Relaxed surfaces of Hg3BeS4 (I-42m)

Miller indices refer to the conventional cell with roughly a = 5.7 Å, c = 11.3 Å. A slab's termination, or an adsorbate's site, needn't be the most stable one. Unless it was free, the lattice is the bulk crystal's, which may come from another functional.

A (001) slab with H added as an adsorbate (2 Be, 1 H, 6 Hg and 8 S atoms), relaxed in r2SCAN+rVV10 with the first 11 atoms held:
17
Lattice="5.6348 0 0 0 5.6348 0 0 0 25.267" pbc="T T F"
Hg 0 2.817 6.944
S 1.825 1.412 7.272
S 3.81 4.223 7.272
Hg 0 0 8.568
Be 2.817 2.817 8.567
S 4.09 1.656 9.831
S 1.545 3.979 9.831
Hg 2.817 0 11.235
Hg 0 2.817 11.532
S 1.272 1.161 12.936
S 4.363 4.474 12.936
Hg 2.652 3.019 14.176
Be 0.021 5.609 14.16
S 4.437 1.354 15.284
S 0.919 4.249 15.49
H 5.299 2.322 15.726
Hg 2.395 0.264 16.84

A (001) slab with H added as an adsorbate (2 Be, 1 H, 6 Hg and 8 S atoms, net moment 1 μB), relaxed in r2SCAN+rVV10 with the first 11 atoms held:
17
Lattice="5.6348 0 0 0 5.6348 0 0 0 25.267" pbc="T T F"
Hg 0 2.817 6.944
S 1.825 1.412 7.272
S 3.81 4.223 7.272
Hg 0 0 8.568
Be 2.817 2.817 8.567
S 4.09 1.656 9.831
S 1.545 3.979 9.831
Hg 2.817 0 11.235
Hg 0 2.817 11.532
S 1.272 1.161 12.936
S 4.363 4.474 12.936
Be 0.012 5.62 14.147
Hg 2.678 2.997 14.2
S 4.367 1.263 15.304
S 0.944 4.278 15.477
H 5.215 2.188 15.815
Hg 2.169 0.33 16.942

A (001) slab with H added as an adsorbate (2 Be, 1 H, 6 Hg and 8 S atoms), relaxed in r2SCAN+rVV10 with the first 11 atoms held:
17
Lattice="5.6348 0 0 0 5.6348 0 0 0 25.267" pbc="T T F"
Hg 0 2.817 6.944
S 1.825 1.412 7.272
S 3.81 4.223 7.272
Hg 0 0 8.568
Be 2.817 2.817 8.567
S 4.09 1.656 9.831
S 1.545 3.979 9.831
Hg 2.817 0 11.235
Hg 0 2.817 11.532
S 1.272 1.161 12.936
S 4.363 4.474 12.936
Be 0.009 5.627 14.103
Hg 2.829 2.805 14.358
S 4.783 1.251 15.719
S 0.867 4.362 15.708
Hg 2.822 5.627 15.777
H 0.006 5.618 16.263

A (001) slab with H added as an adsorbate (2 Be, 1 H, 6 Hg and 8 S atoms, net moment 1 μB), relaxed in r2SCAN+rVV10 with the first 11 atoms held:
17
Lattice="5.6348 0 0 0 5.6348 0 0 0 25.267" pbc="T T F"
Hg 0 2.817 6.944
S 1.825 1.412 7.272
S 3.81 4.223 7.272
Hg 0 0 8.568
Be 2.817 2.817 8.567
S 4.09 1.656 9.831
S 1.545 3.979 9.831
Hg 2.817 0 11.235
Hg 0 2.817 11.532
S 1.272 1.161 12.936
S 4.363 4.474 12.936
Be 5.609 0.051 14.124
Hg 2.656 2.876 14.349
S 4.521 1.429 15.335
S 0.943 4.337 15.406
Hg 3.566 5.47 16.805
H 3.052 4.436 17.935

A (001) slab (2 Be, 6 Hg and 8 S atoms), relaxed in r2SCAN+rVV10 with the first 11 atoms held:
16
Lattice="5.6348 0 0 0 5.6348 0 0 0 25.267" pbc="T T F"
Hg 0 2.817 6.944
S 1.825 1.412 7.272
S 3.81 4.223 7.272
Hg 0 0 8.568
Be 2.817 2.817 8.567
S 4.09 1.656 9.831
S 1.545 3.979 9.831
Hg 2.817 0 11.235
Hg 0 2.817 11.532
S 1.272 1.161 12.936
S 4.363 4.474 12.936
Hg 2.825 2.809 14.198
Be 0.007 5.627 14.198
S 4.64 1.393 15.493
S 0.988 4.222 15.492
Hg 2.819 5.619 15.817
